Relaxed crystal structures

YAl3C3 (Pbca), relaxed in r2SCAN:
{"group": "Pbca", "cell": {"a": 6.845, "b": 5.925, "c": 17.269}, "sites": [["Y", "8c", 0.1249, 0.2515, 0.0011], ["Al", "8c", 0.1168, 0.9215, 0.134], ["Al", "8c", 0.1331, 0.911, 0.3652], ["Al", "8c", 0.1246, 0.5825, 0.2386], ["C", "8c", 0.1238, 0.5834, 0.0981], ["C", "8c", 0.1269, 0.5826, 0.4108], ["C", "8c", 0.1252, 0.916, 0.2497]]}

BaAl2C2 (P-3m1), relaxed in r2SCANh:
{"group": "P-3m1", "cell": {"a": 3.552, "c": 6.967}, "sites": [["Ba", "1a", 0, 0, 0], ["Al", "2d", "1/3", "2/3", 0.6195], ["C", "2d", "1/3", "2/3", 0.3136]]}

SrAl2C2 (P-3m1), relaxed in r2SCANh:
{"group": "P-3m1", "cell": {"a": 3.513, "c": 6.572}, "sites": [["Sr", "1a", 0, 0, 0], ["Al", "2d", "1/3", "2/3", 0.6265], ["C", "2d", "1/3", "2/3", 0.3013]]}

NdAl3C3 (P63/mmc), relaxed in r2SCAN:
{"group": "P6_3/mmc", "cell": {"a": 3.47, "c": 17.668}, "sites": [["Nd", "2a", 0, 0, 0], ["Al", "4f", "1/3", "2/3", 0.1372], ["Al", "2d", "1/3", "2/3", 0.75], ["C", "4f", "1/3", "2/3", 0.5988], ["C", "2c", "1/3", "2/3", 0.25]]}

LaAl3C3 (P-6m2), relaxed in r2SCAN:
{"group": "P-6m2", "cell": {"a": 3.451, "c": 9.001}, "sites": [["La", "1a", 0, 0, 0], ["Al", "1d", "1/3", "2/3", 0.5], ["Al", "2i", "2/3", "1/3", 0.2779], ["C", "1f", "2/3", "1/3", 0.5], ["C", "2h", "1/3", "2/3", 0.2024]]}

PrAl3C3 (P-6m2), relaxed in r2SCAN:
{"group": "P-6m2", "cell": {"a": 3.448, "c": 8.935}, "sites": [["Pr", "1a", 0, 0, 0], ["Al", "1d", "1/3", "2/3", 0.5], ["Al", "2i", "2/3", "1/3", 0.2764], ["C", "1f", "2/3", "1/3", 0.5], ["C", "2h", "1/3", "2/3", 0.2015]]}
